Relaxed crystal structures

Na2Y(CO3)2(OH) (C2/c), relaxed in r2SCAN:
{"group": "C2/c", "cell": {"a": 17.46, "b": 6.108, "c": 11.264, "beta": 95.95}, "sites": [["Na", "8f", 0.1103, 0.1022, 0.3819], ["Na", "8f", 0.2343, 0.0918, 0.1421], ["Y", "8f", 0.0615, 0.3415, 0.6315], ["H", "8f", 0.1001, 0.3384, 0.8811], ["C", "8f", 0.0654, 0.2035, 0.1165], ["C", "8f", 0.2092, 0.4254, 0.5783], ["O", "8f", 0.0064, 0.3124, 0.0676], ["O", "8f", 0.0621, 0.263, 0.827], ["O", "8f", 0.0813, 0.0128, 0.0813], ["O", "8f", 0.1079, 0.2995, 0.2005], ["O", "8f", 0.1507, 0.4328, 0.4955], ["O", "8f", 0.1995, 0.3098, 0.6723], ["O", "8f", 0.2298, 0.0307, 0.9328]]}

NaYO2 (R-3m), relaxed in r2SCAN:
{"group": "R-3m", "cell": {"a": 3.403, "c": 16.49}, "sites": [["Na", "3a", 0, 0, 0], ["Y", "3b", 0, 0, 0.5], ["O", "6c", 0, 0, 0.2376]]}

NaAlO2 (R-3m), relaxed in r2SCAN:
{"group": "R-3m", "cell": {"a": 2.865, "c": 15.841}, "sites": [["Na", "3a", 0, 0, 0], ["Al", "3b", 0, 0, 0.5], ["O", "6c", 0, 0, 0.2298]]}

Na3YSc2O6 (C2/m), relaxed in r2SCAN:
{"group": "C2/m", "cell": {"a": 5.611, "b": 9.724, "c": 5.747, "beta": 108.96}, "sites": [["Sc", "4g", 0, 0.1666, 0], ["Y", "2b", 0, 0.5, 0], ["Na", "2c", 0, 0, 0.5], ["Na", "4h", 0, 0.3292, 0.5], ["O", "4i", 0.2206, 0, 0.2082], ["O", "8j", 0.243, 0.3258, 0.2062]]}

Na2HfO3 (C2/m), relaxed in r2SCAN:
{"group": "C2/m", "cell": {"a": 5.586, "b": 9.653, "c": 5.766, "beta": 109.3}, "sites": [["Hf", "4g", 0, 0.1676, 0], ["Na", "2b", 0, 0.5, 0], ["Na", "2c", 0, 0, 0.5], ["Na", "4h", 0, 0.342, 0.5], ["O", "4i", 0.2012, 0, 0.2127], ["O", "8j", 0.257, 0.3146, 0.2104]]}

NaMg5O5F (P4/mmm), relaxed in r2SCAN:
{"group": "P4/mmm", "cell": {"a": 2.988, "c": 12.992}, "sites": [["Na", "1a", 0, 0, 0], ["F", "1c", 0.5, 0.5, 0], ["O", "2g", 0, 0, 0.1769], ["Mg", "2h", 0.5, 0.5, 0.178], ["Mg", "2g", 0, 0, 0.3386], ["O", "2h", 0.5, 0.5, 0.3388], ["O", "1b", 0, 0, 0.5], ["Mg", "1d", 0.5, 0.5, 0.5]]}

Na2ScO2F (P-3m1), relaxed in r2SCAN:
{"group": "P-3m1", "cell": {"a": 3.169, "c": 8.088}, "sites": [["Sc", "1a", 0, 0, 0], ["F", "1b", 0, 0, 0.5], ["O", "2d", "1/3", "2/3", 0.136], ["Na", "2d", "1/3", "2/3", 0.6672]]}

Na3Sc2O4F (R-3m), relaxed in r2SCAN:
{"group": "R-3m", "cell": {"a": 3.163, "c": 40.466}, "sites": [["F", "3a", 0, 0, 0], ["Na", "3b", 0, 0, 0.5], ["Sc", "6c", 0, 0, 0.1001], ["O", "6c", 0, 0, 0.2061], ["Na", "6c", 0, 0, 0.2999], ["O", "6c", 0, 0, 0.4062]]}

NaLiScO2F (P3m1), relaxed in r2SCAN:
{"group": "P3m1", "cell": {"a": 3.113, "c": 7.626}, "sites": [["Sc", "1a", 0, 0, 0], ["O", "1b", "1/3", "2/3", 0.1469], ["Na", "1c", "2/3", "1/3", 0.3555], ["F", "1a", 0, 0, 0.5355], ["Li", "1b", "1/3", "2/3", 0.6797], ["O", "1c", "2/3", "1/3", 0.8539]]}

Na2ScO2F (P-3m1), relaxed in BEEF-vdW:
{"group": "P-3m1", "cell": {"a": 3.211, "c": 8.268}, "sites": [["Sc", "1a", 0, 0, 0], ["F", "1b", 0, 0, 0.5], ["O", "2d", "1/3", "2/3", 0.1338], ["Na", "2d", "1/3", "2/3", 0.669]]}

Na3LiSc2O4F2 (P3m1), relaxed in BEEF-vdW:
{"group": "P3m1", "cell": {"a": 3.181, "c": 16.055}, "sites": [["Sc", "1a", 0, 0, 0], ["O", "1b", "1/3", "2/3", 0.0696], ["Na", "1c", "2/3", "1/3", 0.1711], ["F", "1a", 0, 0, 0.2588], ["Na", "1b", "1/3", "2/3", 0.3462], ["O", "1c", "2/3", "1/3", 0.448], ["Sc", "1a", 0, 0, 0.5174], ["O", "1b", "1/3", "2/3", 0.5869], ["Na", "1c", "2/3", "1/3", 0.6883], ["F", "1a", 0, 0, 0.776], ["Li", "1b", "1/3", "2/3", 0.8462], ["O", "1c", "2/3", "1/3", 0.9308]]}

KNa2Sc2O4F (R-3m), relaxed in BEEF-vdW:
{"group": "R-3m", "cell": {"a": 3.232, "c": 43.326}, "sites": [["F", "3a", 0, 0, 0], ["K", "3b", 0, 0, 0.5], ["Sc", "6c", 0, 0, 0.0952], ["O", "6c", 0, 0, 0.2128], ["Na", "6c", 0, 0, 0.3012], ["O", "6c", 0, 0, 0.4031]]}

Na2ScO2F (P-3m1), relaxed in BEEF-vdW:
{"group": "P-3m1", "cell": {"a": 3.211, "c": 16.535}, "sites": [["Na", "1a", 0, 0, 0], ["F", "2d", "1/3", "2/3", 0.0846], ["Na", "2d", "1/3", "2/3", 0.8308], ["O", "2c", 0, 0, 0.2678], ["Sc", "2d", "1/3", "2/3", 0.3347], ["O", "2d", "1/3", "2/3", 0.5984], ["Na", "1b", 0, 0, 0.5]]}

Na5Sc3O6F2 (R-3m), relaxed in r2SCAN:
{"group": "R-3m", "cell": {"a": 3.165, "c": 64.726}, "sites": [["Sc", "3a", 0, 0, 0], ["F", "6c", 0, 0, 0.0625], ["Sc", "6c", 0, 0, 0.125], ["O", "6c", 0, 0, 0.1913], ["Na", "6c", 0, 0, 0.2499], ["O", "6c", 0, 0, 0.3163], ["Na", "6c", 0, 0, 0.375], ["O", "6c", 0, 0, 0.4414], ["Na", "3b", 0, 0, 0.5]]}
